Relaxed structures from a DFT study of these cases:
- tetrakis(dimethylamido)molybdenum adsorbed on a full inhibitor layer of aniline (bound by aniline → C6H6N* + ½ H2; 2.6 per nm²) on bare Mo(110)
- the reaction [C6H5N]H* + Mo(NMe2)4 → [C6H5N]Mo(NMe2)3* + HNMe2 (Mo(NMe2)4 = tetrakis(dimethylamido)molybdenum) at a full inhibitor layer of aniline (bound by aniline → C6H6N* + ½ H2; 2.6 per nm²) on bare Mo(110)
- the reaction Mo(NMe2)4 → C8H23MoN4* + H* (by C-H scission; Mo(NMe2)4 = tetrakis(dimethylamido)molybdenum) at a full inhibitor layer of aniline (bound by aniline → C6H6N* + ½ H2; 2.6 per nm²) on bare Mo(110)
- the reaction Mo(NMe2)4 → Mo(NMe2)3* + NMe2* (Mo(NMe2)4 = tetrakis(dimethylamido)molybdenum) at a full inhibitor layer of aniline (bound by aniline → C6H6N* + ½ H2; 2.6 per nm²) on bare Mo(110)
- tetrakis(dimethylamido)molybdenum adsorbed on a full inhibitor layer of aniline (bound by aniline → C6H6N* + ½ H2; 2.6 per nm²), less one molecule per cell, on bare Mo(110)
- the reaction [C6H5N]H* + Mo(NMe2)4 → [C6H5N]Mo(NMe2)3* + HNMe2 (Mo(NMe2)4 = tetrakis(dimethylamido)molybdenum) at a full inhibitor layer of aniline (bound by aniline → C6H6N* + ½ H2; 2.6 per nm²), less one molecule per cell, on bare Mo(110)
- the reaction Mo(NMe2)4 → C8H23MoN4* + H* (by C-H scission; Mo(NMe2)4 = tetrakis(dimethylamido)molybdenum) at a full inhibitor layer of aniline (bound by aniline → C6H6N* + ½ H2; 2.6 per nm²), less one molecule per cell, on bare Mo(110)
- the reaction Mo(NMe2)4 → Mo(NMe2)3* + NMe2* (Mo(NMe2)4 = tetrakis(dimethylamido)molybdenum) at a full inhibitor layer of aniline (bound by aniline → C6H6N* + ½ H2; 2.6 per nm²), less one molecule per cell, on bare Mo(110)

They can include metastable forms and reference structures, such as a clean host or a free molecule. Learned potentials proposed many of the starting structures, and made any amorphous part.

A slab (C32H48Mo89N8), relaxed in r2SCAN+rVV10 with the first 44 atoms held:
177
Lattice="12.9631 0 0 -6.1003 11.8623 0 0 0 30" pbc="T T F"
Mo 6.482 0 6
Mo 9.15 0.539 6
Mo 11.819 1.078 6
Mo 1.525 1.618 6
Mo 4.194 2.157 6
Mo 6.863 2.696 6
Mo 9.532 3.235 6
Mo -0.762 3.774 6
Mo 1.906 4.314 6
Mo 4.575 4.853 6
Mo 7.244 5.392 6
Mo -3.05 5.931 6
Mo -0.381 6.47 6
Mo 2.288 7.01 6
Mo 4.957 7.549 6
Mo 7.625 8.088 6
Mo -2.669 8.627 6
Mo 0 9.166 6
Mo 2.669 9.706 6
Mo 5.338 10.245 6
Mo -4.957 10.784 6
Mo -2.288 11.323 6
Mo 0 0 8.223
Mo 2.669 0.539 8.223
Mo 5.338 1.078 8.223
Mo 8.007 1.618 8.223
Mo 10.676 2.157 8.223
Mo 0.381 2.696 8.223
Mo 3.05 3.235 8.223
Mo 5.719 3.774 8.223
Mo 8.388 4.314 8.223
Mo -1.906 4.853 8.223
Mo 0.763 5.392 8.223
Mo 3.431 5.931 8.223
Mo 6.1 6.47 8.223
Mo 8.769 7.01 8.223
Mo -1.525 7.549 8.223
Mo 1.144 8.088 8.223
Mo 3.813 8.627 8.223
Mo 6.482 9.166 8.223
Mo -3.813 9.706 8.223
Mo -1.144 10.245 8.223
Mo 1.525 10.784 8.223
Mo 4.194 11.323 8.223
Mo 11.814 1.071 10.438
Mo 1.515 1.598 10.378
Mo 4.582 4.838 10.436
Mo 2.286 6.993 10.436
Mo 4.971 7.503 10.408
Mo -2.655 8.624 10.417
Mo 0.008 9.167 10.436
Mo 2.645 9.728 10.449
Mo -4.95 10.791 10.426
Mo 6.484 0.04 10.459
Mo 9.171 0.549 10.523
Mo 4.189 2.158 10.483
Mo 6.855 2.696 10.461
Mo 9.513 3.243 10.47
Mo -0.8 3.797 10.461
Mo 1.914 4.306 10.472
Mo 7.239 5.393 10.471
Mo -3.058 5.962 10.453
Mo -0.356 6.467 10.508
Mo 7.627 8.097 10.451
Mo 5.346 10.242 10.471
Mo -2.297 11.337 10.452
Mo 0.493 2.654 12.54
Mo 6.118 6.509 12.549
Mo 3.923 8.599 12.517
Mo 2.698 0.533 12.607
Mo 3.043 3.248 12.582
Mo 8.439 4.334 12.627
Mo -1.879 4.823 12.612
Mo 3.407 5.908 12.648
Mo 6.449 9.203 12.574
Mo -3.882 9.694 12.609
Mo -1.076 10.224 12.551
Mo 1.58 10.751 12.598
Mo 6.866 11.852 12.645
Mo 10.753 2.14 12.729
Mo 5.632 3.788 12.69
Mo 0.71 5.419 12.741
Mo 8.788 6.997 12.657
Mo -1.514 7.624 12.705
Mo 1.23 8.061 12.713
Mo 4.134 11.381 12.75
Mo 5.328 1.023 12.767
Mo 7.967 1.702 12.769
N -2.178 11.719 14.318
N -0.685 4.6 14.384
N 2.768 10.518 14.382
C -2.465 10.304 14.468
C -0.617 3.173 14.563
C 4.334 7.068 14.634
C 2.868 9.094 14.551
C 0.804 1.137 14.721
C 5.429 2.357 14.748
C 0.708 2.595 14.706
C 8.086 3.345 14.74
C -2.983 7.479 14.738
C -4.072 8.445 14.731
C 4.21 8.531 14.665
C -1.37 9.359 14.685
C 11.3 0.926 14.806
C 6.541 1.412 14.825
C 3.188 6.232 14.843
C 1.867 6.833 14.798
C -3.808 9.861 14.778
C 12.617 0.302 14.87
C 7.899 1.895 14.925
C 11.172 2.371 14.867
C -1.626 7.95 14.901
C 1.703 8.275 14.851
C 5.664 3.778 14.966
H 5.308 6.671 14.952
H 1.757 0.742 15.062
H 4.461 2.046 15.128
H 9.047 3.73 15.064
H -3.216 6.479 15.091
H 7.92 8.098 15.072
H 4.986 9.128 15.143
H -0.451 9.777 15.083
H 4.072 0.296 15.231
H 6.348 0.43 15.247
H 1.482 3.186 15.195
C 6.993 4.219 15.167
H -0.876 5.119 15.241
H 2.553 11.026 15.241
H 10.501 0.357 15.273
H 1.076 6.239 15.251
H -4.508 10.534 15.251
H 3.294 5.283 15.35
H 0.904 8.699 15.448
H 6.603 11.228 15.413
H 10.379 2.805 15.463
H 4.89 4.339 15.469
H -0.925 7.378 15.499
H 8.603 1.359 15.556
N 7.285 5.294 15.95
H 10.15 5.171 16.672
H 7.198 8.501 16.779
H -3.777 7.349 17.042
H 9.011 3.192 17.384
H 3.349 4.764 17.417
H -1.688 6.325 17.44
H 5.624 9.04 17.379
H 4.583 2.815 17.557
C -2.625 5.77 17.563
Mo 7.056 5.563 17.727
H 4.078 6.345 17.725
C 6.591 8.607 17.676
N 9.207 6.675 17.806
N 5.333 4.7 18.128
C 4.02 5.32 18.086
N 6.401 7.334 18.33
H 7.077 9.345 18.337
H 6.145 2.773 18.379
C 8.778 3.106 18.446
C 5.18 3.273 18.358
H -2.531 5.101 18.416
H 8.191 2.179 18.579
N 8.065 4.267 18.915
H 9.723 2.956 18.994
H 3.547 5.312 19.08
C -3.53 7.398 19.064
H -2.545 7.88 19.082
H 8.663 8.151 19.207
H 4.654 3.078 19.305
H 4.699 8.001 19.398
C 5.667 7.506 19.569
H 9.38 6.682 19.886
H 5.473 6.546 20.046
C 7.715 4.163 20.309
H 6.232 8.136 20.272
H 7.07 3.293 20.52
H 7.186 5.057 20.65
H 8.615 4.054 20.935

A slab (C32H48Mo89N8, net moment 1 μB), relaxed in r2SCAN+rVV10 with the first 44 atoms held:
177
Lattice="12.9631 0 0 -6.1003 11.8623 0 0 0 30" pbc="T T F"
Mo 6.482 0 6
Mo 9.15 0.539 6
Mo 11.819 1.078 6
Mo 1.525 1.618 6
Mo 4.194 2.157 6
Mo 6.863 2.696 6
Mo 9.532 3.235 6
Mo -0.762 3.774 6
Mo 1.906 4.314 6
Mo 4.575 4.853 6
Mo 7.244 5.392 6
Mo -3.05 5.931 6
Mo -0.381 6.47 6
Mo 2.288 7.01 6
Mo 4.957 7.549 6
Mo 7.625 8.088 6
Mo -2.669 8.627 6
Mo 0 9.166 6
Mo 2.669 9.706 6
Mo 5.338 10.245 6
Mo -4.957 10.784 6
Mo -2.288 11.323 6
Mo 0 0 8.223
Mo 2.669 0.539 8.223
Mo 5.338 1.078 8.223
Mo 8.007 1.618 8.223
Mo 10.676 2.157 8.223
Mo 0.381 2.696 8.223
Mo 3.05 3.235 8.223
Mo 5.719 3.774 8.223
Mo 8.388 4.314 8.223
Mo -1.906 4.853 8.223
Mo 0.763 5.392 8.223
Mo 3.431 5.931 8.223
Mo 6.1 6.47 8.223
Mo 8.769 7.01 8.223
Mo -1.525 7.549 8.223
Mo 1.144 8.088 8.223
Mo 3.813 8.627 8.223
Mo 6.482 9.166 8.223
Mo -3.813 9.706 8.223
Mo -1.144 10.245 8.223
Mo 1.525 10.784 8.223
Mo 4.194 11.323 8.223
Mo 11.814 1.071 10.437
Mo 1.515 1.598 10.377
Mo 4.582 4.838 10.436
Mo 2.286 6.993 10.435
Mo 4.971 7.503 10.408
Mo -2.655 8.625 10.417
Mo 0.007 9.167 10.436
Mo 2.645 9.728 10.45
Mo -4.95 10.791 10.426
Mo 6.484 0.041 10.459
Mo 9.172 0.549 10.522
Mo 4.19 2.159 10.483
Mo 6.855 2.696 10.462
Mo 9.513 3.243 10.469
Mo -0.799 3.797 10.461
Mo 1.914 4.306 10.472
Mo 7.239 5.393 10.471
Mo -3.058 5.962 10.454
Mo -0.356 6.468 10.508
Mo 7.627 8.097 10.451
Mo 5.345 10.242 10.471
Mo -2.297 11.338 10.452
Mo 0.494 2.654 12.54
Mo 6.118 6.507 12.549
Mo 3.924 8.598 12.519
Mo 2.698 0.535 12.606
Mo 3.044 3.249 12.582
Mo 8.443 4.332 12.626
Mo -1.878 4.823 12.611
Mo 3.407 5.909 12.647
Mo 6.45 9.202 12.576
Mo -3.884 9.696 12.609
Mo -1.076 10.225 12.551
Mo 1.579 10.751 12.598
Mo 6.866 11.852 12.643
Mo 10.753 2.138 12.728
Mo 5.635 3.787 12.692
Mo 0.711 5.42 12.741
Mo 8.788 6.995 12.657
Mo -1.516 7.626 12.707
Mo 1.23 8.062 12.713
Mo 5.328 1.024 12.767
Mo 7.97 1.7 12.769
Mo 4.134 11.38 12.75
N -2.176 11.72 14.316
N -0.683 4.599 14.383
N 2.767 10.518 14.381
C -2.467 10.306 14.466
C -0.614 3.173 14.564
C 4.327 7.066 14.639
C 2.865 9.093 14.55
C 0.807 1.138 14.717
C 5.431 2.359 14.747
C 0.71 2.595 14.705
C 8.088 3.342 14.744
C -2.996 7.484 14.734
C -4.083 8.453 14.732
C 4.206 8.529 14.668
C -1.375 9.357 14.684
C 11.305 0.925 14.805
C 6.541 1.411 14.824
C 3.18 6.232 14.842
C 1.859 6.835 14.795
C 1.697 8.277 14.85
C -3.81 9.868 14.777
C 12.621 0.301 14.868
C 7.9 1.891 14.924
C 11.175 2.369 14.867
C -1.637 7.949 14.901
C 5.672 3.779 14.971
H 5.3 6.667 14.959
H 1.762 0.744 15.055
H 4.463 2.05 15.128
H 9.05 3.726 15.069
H -3.232 6.483 15.084
H 7.909 8.114 15.08
H -0.456 9.772 15.084
H 4.075 0.296 15.229
H 6.347 0.43 15.249
H 1.485 3.186 15.194
C 6.999 4.218 15.167
H -0.87 5.12 15.24
H 1.067 6.242 15.249
H 4.98 9.124 15.151
H -4.509 10.544 15.248
H 2.553 11.026 15.24
H 10.506 0.355 15.273
H 3.282 5.283 15.347
H 0.901 8.701 15.449
H 6.608 11.228 15.413
H 10.38 2.802 15.459
H 4.897 4.344 15.467
H -0.94 7.377 15.503
H 8.603 1.354 15.555
N 7.287 5.308 15.937
H 10.193 5.131 16.62
H 7.391 8.455 16.935
H -3.699 7.313 17.037
H 3.471 4.633 17.348
H 9.068 3.14 17.422
H -1.623 6.257 17.397
H 5.752 8.948 17.375
C -2.566 5.712 17.519
H 4.713 2.704 17.599
H 4.168 6.233 17.644
Mo 7.129 5.512 17.736
N 9.281 6.628 17.79
C 6.696 8.541 17.768
C 4.107 5.216 18.028
N 5.422 4.612 18.139
C 5.276 3.193 18.407
H -2.472 5.028 18.359
N 6.483 7.265 18.412
H 6.244 2.705 18.48
C 8.837 3.064 18.486
H 7.096 9.291 18.47
H 8.249 2.14 18.628
H 9.785 2.916 19.029
N 8.136 4.237 18.951
H 3.592 5.23 19.001
C -3.43 7.328 19.056
H -2.437 7.794 19.067
H 8.776 8.089 19.22
H 4.718 3.022 19.339
H 4.678 7.889 19.331
C 5.642 7.42 19.581
H 9.479 6.599 19.866
H 5.439 6.458 20.049
C 7.77 4.133 20.342
H 6.133 8.068 20.323
H 7.117 3.268 20.549
H 7.246 5.032 20.676
H 8.663 4.019 20.975

A slab (C30H41Mo89N7), relaxed in r2SCAN+rVV10 with the first 44 atoms held:
167
Lattice="12.9631 0 0 -6.1003 11.8623 0 0 0 30" pbc="T T F"
Mo 6.482 0 6
Mo 9.15 0.539 6
Mo 11.819 1.078 6
Mo 1.525 1.618 6
Mo 4.194 2.157 6
Mo 6.863 2.696 6
Mo 9.532 3.235 6
Mo -0.762 3.774 6
Mo 1.906 4.314 6
Mo 4.575 4.853 6
Mo 7.244 5.392 6
Mo -3.05 5.931 6
Mo -0.381 6.47 6
Mo 2.288 7.01 6
Mo 4.957 7.549 6
Mo 7.625 8.088 6
Mo -2.669 8.627 6
Mo 0 9.166 6
Mo 2.669 9.706 6
Mo 5.338 10.245 6
Mo -4.957 10.784 6
Mo -2.288 11.323 6
Mo 0 0 8.223
Mo 2.669 0.539 8.223
Mo 5.338 1.078 8.223
Mo 8.007 1.618 8.223
Mo 10.676 2.157 8.223
Mo 0.381 2.696 8.223
Mo 3.05 3.235 8.223
Mo 5.719 3.774 8.223
Mo 8.388 4.314 8.223
Mo -1.906 4.853 8.223
Mo 0.763 5.392 8.223
Mo 3.431 5.931 8.223
Mo 6.1 6.47 8.223
Mo 8.769 7.01 8.223
Mo -1.525 7.549 8.223
Mo 1.144 8.088 8.223
Mo 3.813 8.627 8.223
Mo 6.482 9.166 8.223
Mo -3.813 9.706 8.223
Mo -1.144 10.245 8.223
Mo 1.525 10.784 8.223
Mo 4.194 11.323 8.223
Mo 11.819 1.066 10.44
Mo 1.514 1.601 10.376
Mo 6.868 2.682 10.437
Mo 9.533 3.236 10.442
Mo 4.594 4.862 10.433
Mo 2.29 6.994 10.441
Mo 4.959 7.522 10.39
Mo -2.666 8.606 10.436
Mo 0.006 9.162 10.432
Mo -4.947 10.791 10.422
Mo -2.298 11.342 10.449
Mo 6.475 0.037 10.455
Mo 9.174 0.54 10.513
Mo 4.188 2.156 10.47
Mo -0.793 3.8 10.461
Mo 1.916 4.309 10.469
Mo 7.237 5.409 10.474
Mo -3.062 5.969 10.466
Mo -0.358 6.466 10.513
Mo 7.615 8.084 10.485
Mo 2.643 9.728 10.454
Mo 5.347 10.239 10.472
Mo 0.494 2.66 12.547
Mo 3.923 8.585 12.54
Mo -1.069 10.225 12.527
Mo 2.706 0.557 12.596
Mo 3.029 3.254 12.566
Mo 5.639 3.768 12.615
Mo 8.451 4.313 12.559
Mo -1.871 4.839 12.61
Mo 3.439 5.921 12.63
Mo 6.461 9.178 12.57
Mo -3.877 9.716 12.607
Mo 1.573 10.762 12.598
Mo -6.097 11.856 12.636
Mo 7.978 1.688 12.723
Mo 10.748 2.138 12.709
Mo 6.17 6.47 12.685
Mo -1.548 7.626 12.728
Mo 1.212 8.065 12.707
Mo 5.327 1.033 12.781
Mo 0.708 5.443 12.76
Mo 8.761 6.976 12.809
Mo 4.14 11.372 12.754
N -2.176 11.86 14.33
N -0.698 4.61 14.388
N 2.725 10.55 14.393
C -2.447 10.443 14.475
C -0.641 3.182 14.566
C 7.045 4.476 14.591
N 7.298 5.905 14.569
C 2.777 9.124 14.567
C 0.776 1.147 14.723
C 0.678 2.601 14.716
C 8.131 3.521 14.715
C 4.169 7.072 14.697
C 4.086 8.529 14.698
C -4.055 8.576 14.732
C -1.361 9.51 14.708
C 11.275 0.933 14.79
C 6.558 1.599 14.818
C 11.144 2.379 14.849
C 5.457 2.553 14.76
C 5.693 3.975 14.765
C 1.703 6.887 14.804
C -2.959 7.613 14.81
C -3.789 9.992 14.751
C 12.591 0.308 14.861
C 7.913 2.101 14.908
C 3.012 6.243 14.852
C -1.608 8.104 14.932
C 1.597 8.333 14.852
H 9.09 3.939 14.989
H 5.117 6.671 15.046
H 1.728 0.757 15.067
H 7.943 8.287 15.132
H -0.436 9.947 15.065
H 3.938 0.465 15.241
H 4.5 2.265 15.185
H 1.454 3.193 15.198
H 4.966 4.614 15.241
H -0.869 5.132 15.247
H 4.88 9.115 15.151
H -4.499 10.662 15.206
H 2.499 11.065 15.244
H 10.473 0.366 15.257
H 6.372 0.64 15.292
H 0.9 6.338 15.287
H -3.163 6.66 15.285
H 10.341 2.806 15.43
H 3.098 5.319 15.417
H 0.796 8.787 15.417
H 6.575 11.234 15.405
H 8.628 1.546 15.508
H -0.907 7.54 15.538
H 10.183 4.863 16.224
Mo 7.349 6.049 16.624
H 7.199 3.193 17.039
H 4.908 7.847 17.21
H 5.656 9.447 17.204
H -4.994 9.731 17.24
C 10.149 5.005 17.302
N 7.015 7.838 17.302
H -3.905 8.355 17.468
H 5.559 2.874 17.608
N 6.122 4.913 17.623
H -1.919 5.58 17.59
C 5.728 8.433 17.621
N 8.949 5.708 17.69
C 8.077 8.751 17.72
C 6.446 3.503 17.763
H 10.228 4.018 17.783
H 4.226 4.699 18.495
H 4.88 6.339 18.547
C 5.144 5.29 18.622
H 5.596 8.526 18.71
H 6.833 3.294 18.771
H 8.023 8.913 18.805
C 8.953 5.974 19.122
H 8.03 6.468 19.423
H -3.164 6.616 19.406
H 5.513 5.095 19.64
H 9.046 5.04 19.692

A slab (C26H42Mo89N7), relaxed in r2SCAN+rVV10 with the first 44 atoms held:
164
Lattice="12.9631 0 0 -6.1003 11.8623 0 0 0 27.5" pbc="T T F"
Mo 6.482 0 6
Mo 9.15 0.539 6
Mo 11.819 1.078 6
Mo 1.525 1.618 6
Mo 4.194 2.157 6
Mo 6.863 2.696 6
Mo 9.532 3.235 6
Mo -0.762 3.774 6
Mo 1.906 4.314 6
Mo 4.575 4.853 6
Mo 7.244 5.392 6
Mo -3.05 5.931 6
Mo -0.381 6.47 6
Mo 2.288 7.01 6
Mo 4.957 7.549 6
Mo 7.625 8.088 6
Mo -2.669 8.627 6
Mo 0 9.166 6
Mo 2.669 9.706 6
Mo 5.338 10.245 6
Mo -4.957 10.784 6
Mo -2.288 11.323 6
Mo 0 0 8.223
Mo 2.669 0.539 8.223
Mo 5.338 1.078 8.223
Mo 8.007 1.618 8.223
Mo 10.676 2.157 8.223
Mo 0.381 2.696 8.223
Mo 3.05 3.235 8.223
Mo 5.719 3.774 8.223
Mo 8.388 4.314 8.223
Mo -1.906 4.853 8.223
Mo 0.763 5.392 8.223
Mo 3.431 5.931 8.223
Mo 6.1 6.47 8.223
Mo 8.769 7.01 8.223
Mo -1.525 7.549 8.223
Mo 1.144 8.088 8.223
Mo 3.813 8.627 8.223
Mo 6.482 9.166 8.223
Mo -3.813 9.706 8.223
Mo -1.144 10.245 8.223
Mo 1.525 10.784 8.223
Mo 4.194 11.323 8.223
Mo 11.819 1.055 10.442
Mo 1.538 1.568 10.403
Mo 6.877 2.701 10.435
Mo -0.783 3.797 10.448
Mo 4.575 4.864 10.431
Mo 9.886 5.95 10.437
Mo 4.944 7.541 10.39
Mo -0.003 9.188 10.445
Mo -4.947 10.76 10.44
Mo 6.483 0.042 10.465
Mo 9.172 0.541 10.522
Mo 4.194 2.168 10.464
Mo 9.546 3.228 10.455
Mo 1.915 4.311 10.472
Mo 7.223 5.397 10.46
Mo -0.362 6.472 10.498
Mo 2.283 7.006 10.453
Mo 7.61 8.08 10.465
Mo -2.672 8.612 10.463
Mo 2.639 9.728 10.474
Mo 5.333 10.243 10.474
Mo -2.263 11.325 10.467
Mo 0.486 2.669 12.494
Mo 2.678 0.54 12.566
Mo 3.011 3.281 12.578
Mo 5.629 3.772 12.622
Mo 8.446 4.315 12.596
Mo -1.848 4.858 12.641
Mo 3.424 5.952 12.636
Mo 6.152 6.489 12.614
Mo -1.578 7.571 12.575
Mo 3.926 8.589 12.579
Mo 6.53 9.165 12.602
Mo -3.85 9.655 12.573
Mo -1.123 10.258 12.573
Mo 1.524 10.768 12.619
Mo 5.342 1.071 12.682
Mo 8.011 1.704 12.73
Mo 10.781 2.125 12.726
Mo 8.786 6.957 12.658
Mo 1.148 8.1 12.73
Mo 6.858 11.81 12.686
Mo 0.711 5.476 12.777
Mo 4.137 11.349 12.757
N 7.416 5.765 14.277
N -0.632 4.579 14.396
N 2.689 10.595 14.4
C -0.515 3.156 14.546
C 7.098 4.367 14.5
C 0.983 1.156 14.588
C 0.843 2.62 14.627
C 2.69 9.173 14.596
C 8.177 3.407 14.721
C 11.494 0.878 14.83
C 6.519 1.567 14.796
C 5.451 2.552 14.798
C 5.745 3.96 14.8
C 4.057 7.102 14.759
C 3.991 8.555 14.751
C -0.137 0.303 14.875
H 1.972 0.775 14.888
C 7.89 2.007 14.934
C 11.299 2.318 14.861
C 2.877 6.302 14.874
C 1.576 6.97 14.86
C 1.497 8.414 14.896
H 1.604 3.218 15.131
H 9.105 3.802 15.117
H 7.758 6.222 15.121
H 4.994 6.679 15.107
H 6.286 0.583 15.189
H 4.489 2.251 15.202
H 4.768 9.135 15.238
H 2.442 11.129 15.233
H 10.709 0.272 15.282
H 5.055 4.656 15.254
H -0.862 5.069 15.259
H 0.772 6.433 15.345
H 0.636 8.914 15.322
H 2.945 5.351 15.393
H 6.889 11.24 15.411
H 8.576 1.425 15.541
H 10.501 2.73 15.469
H 6.941 9.321 15.65
H -1.945 9.779 15.742
H 8.224 8.131 15.752
H -2.346 11.495 15.751
H -1.087 7.288 15.879
H 9.797 5.918 15.997
H 6.581 7.727 16.334
C 7.348 8.515 16.28
C -1.864 10.695 16.333
H -0.797 10.954 16.423
C -1.17 7.358 16.977
C 9.739 6.139 17.076
H -0.65 8.263 17.294
H 8.687 6.177 17.368
H -0.652 6.492 17.418
N -2.568 7.402 17.359
H 10.212 5.302 17.611
N 7.719 8.971 17.606
N -2.466 10.529 17.645
H 6.306 10.553 17.687
H 2.909 0.656 17.786
Mo -3.403 8.932 18.194
C 6.635 9.678 18.267
C -2.579 11.798 18.347
H 5.764 9.02 18.392
H 4.513 0.387 18.488
H 6.953 10.018 19.254
H -3.029 11.649 19.33
N -3.309 8.793 20.126
H -1.358 9.56 20.203
H 7.794 7.857 20.36
C -2.064 9.024 20.841
C 8.709 8.035 20.927
H 9.12 7.063 21.236
H -1.593 8.084 21.166
H -2.239 9.631 21.74
H 8.444 8.583 21.841

A slab (C26H42Mo89N7), relaxed in r2SCAN+rVV10 with the first 44 atoms held:
164
Lattice="12.9631 0 0 -6.1003 11.8623 0 0 0 27.5" pbc="T T F"
Mo 6.482 0 6
Mo 9.15 0.539 6
Mo 11.819 1.078 6
Mo 1.525 1.618 6
Mo 4.194 2.157 6
Mo 6.863 2.696 6
Mo 9.532 3.235 6
Mo -0.762 3.774 6
Mo 1.906 4.314 6
Mo 4.575 4.853 6
Mo 7.244 5.392 6
Mo -3.05 5.931 6
Mo -0.381 6.47 6
Mo 2.288 7.01 6
Mo 4.957 7.549 6
Mo 7.625 8.088 6
Mo -2.669 8.627 6
Mo 0 9.166 6
Mo 2.669 9.706 6
Mo 5.338 10.245 6
Mo -4.957 10.784 6
Mo -2.288 11.323 6
Mo 0 0 8.223
Mo 2.669 0.539 8.223
Mo 5.338 1.078 8.223
Mo 8.007 1.618 8.223
Mo 10.676 2.157 8.223
Mo 0.381 2.696 8.223
Mo 3.05 3.235 8.223
Mo 5.719 3.774 8.223
Mo 8.388 4.314 8.223
Mo -1.906 4.853 8.223
Mo 0.763 5.392 8.223
Mo 3.431 5.931 8.223
Mo 6.1 6.47 8.223
Mo 8.769 7.01 8.223
Mo -1.525 7.549 8.223
Mo 1.144 8.088 8.223
Mo 3.813 8.627 8.223
Mo 6.482 9.166 8.223
Mo -3.813 9.706 8.223
Mo -1.144 10.245 8.223
Mo 1.525 10.784 8.223
Mo 4.194 11.323 8.223
Mo 11.819 1.056 10.439
Mo 1.539 1.567 10.402
Mo 6.876 2.7 10.435
Mo -0.783 3.798 10.446
Mo 4.575 4.863 10.432
Mo 9.888 5.952 10.437
Mo 4.944 7.541 10.388
Mo -0.003 9.188 10.444
Mo -4.946 10.759 10.442
Mo 6.483 0.043 10.467
Mo 9.171 0.542 10.52
Mo 4.195 2.168 10.466
Mo 9.546 3.229 10.456
Mo 1.917 4.312 10.471
Mo 7.224 5.399 10.459
Mo -0.361 6.473 10.497
Mo 2.283 7.006 10.45
Mo 7.61 8.081 10.468
Mo -2.672 8.612 10.467
Mo 2.638 9.73 10.47
Mo 5.332 10.245 10.47
Mo -2.263 11.325 10.469
Mo 0.485 2.668 12.486
Mo 2.678 0.54 12.567
Mo 3.011 3.282 12.58
Mo 5.635 3.775 12.625
Mo 8.453 4.311 12.587
Mo -1.847 4.856 12.638
Mo 3.426 5.95 12.638
Mo 6.15 6.49 12.613
Mo -1.576 7.572 12.579
Mo 3.925 8.591 12.566
Mo 6.531 9.167 12.603
Mo -3.849 9.652 12.583
Mo -1.121 10.255 12.576
Mo 1.525 10.767 12.619
Mo 5.342 1.07 12.687
Mo 8.012 1.705 12.732
Mo 10.782 2.122 12.724
Mo 8.78 6.954 12.673
Mo 1.154 8.098 12.728
Mo 6.855 11.808 12.685
Mo 0.711 5.473 12.768
Mo 4.141 11.349 12.75
N 7.41 5.788 14.283
N -0.622 4.573 14.389
N 2.706 10.595 14.395
C -0.503 3.15 14.542
C 7.103 4.383 14.5
C 0.995 1.151 14.574
C 0.856 2.615 14.615
C 2.715 9.173 14.593
C 8.181 3.418 14.715
C 4.091 7.108 14.749
C 4.019 8.561 14.737
C 11.512 0.869 14.834
C 6.524 1.576 14.803
C 5.457 2.562 14.802
C 5.752 3.97 14.803
C -0.119 0.296 14.878
H 1.991 0.775 14.86
C 7.893 2.019 14.936
C 11.313 2.309 14.86
C 2.917 6.303 14.873
C 1.613 6.964 14.853
C 1.525 8.409 14.892
H 1.62 3.213 15.115
H 9.115 3.806 15.101
H 7.701 6.262 15.138
H 5.034 6.691 15.093
H 6.292 0.591 15.2
H 4.494 2.262 15.203
H 4.803 9.144 15.209
H 2.467 11.129 15.229
H 10.727 0.263 15.282
H 5.058 4.666 15.252
H -0.846 5.064 15.253
H 0.809 6.42 15.33
H 0.662 8.905 15.319
H 2.988 5.355 15.397
H 6.911 11.218 15.387
H 8.583 1.44 15.541
H 10.514 2.72 15.468
H -1.174 7.301 15.659
H 9.816 5.817 15.778
H -2.419 9.76 15.844
H 7.87 8.265 16.027
H -3.024 11.398 16.128
H -1.313 11.032 16.395
H 6.609 9.417 16.484
C -2.333 10.629 16.501
H 6.338 7.687 16.735
C -1.204 7.309 16.765
C 7.101 8.478 16.777
C 9.794 5.947 16.872
H -0.595 6.47 17.136
H -0.742 8.238 17.104
H 8.756 5.899 17.212
N -2.574 7.222 17.225
H 10.339 5.1 17.319
N -2.615 10.276 17.884
N 7.684 8.577 18.104
H 2.736 0.324 18.419
Mo -3.363 8.562 18.366
H 4.461 0.078 18.736
C -2.621 11.446 18.746
H 6.312 10.044 18.79
C 6.721 9.065 19.077
H 5.875 8.37 19.167
H -2.849 11.157 19.774
H 7.191 9.159 20.057
N -2.953 8.173 20.221
H -1.138 9.224 20.223
H 8.354 6.912 20.483
C -1.671 8.489 20.829
H -1.035 7.598 20.933
C -3.671 7.163 20.98
H -3.082 6.241 21.094
H -1.811 8.911 21.833
H 9.056 7.528 21.99
